Relaxed surfaces of CdAl2S4 (P-3m1)

Miller indices refer to the conventional cell with roughly a = 3.7 Å, c = 12.2 Å. A slab's termination, or an adsorbate's site, needn't be the most stable one. Unless it was free, the lattice is the bulk crystal's, which may come from another functional.

A (0001) slab (2 Al, 1 Cd and 4 S atoms), relaxed in r2SCAN+rVV10:
7
Lattice="3.7414 0 0 -1.8707 3.2401 0 0 0 23.521" pbc="T T F"
S 1.871 1.08 7.183
Al 0 2.16 8.11
S 0 2.16 10.266
Cd 0 0 11.761
S 1.871 1.08 13.255
Al 1.871 1.08 15.411
S 0 2.16 16.338
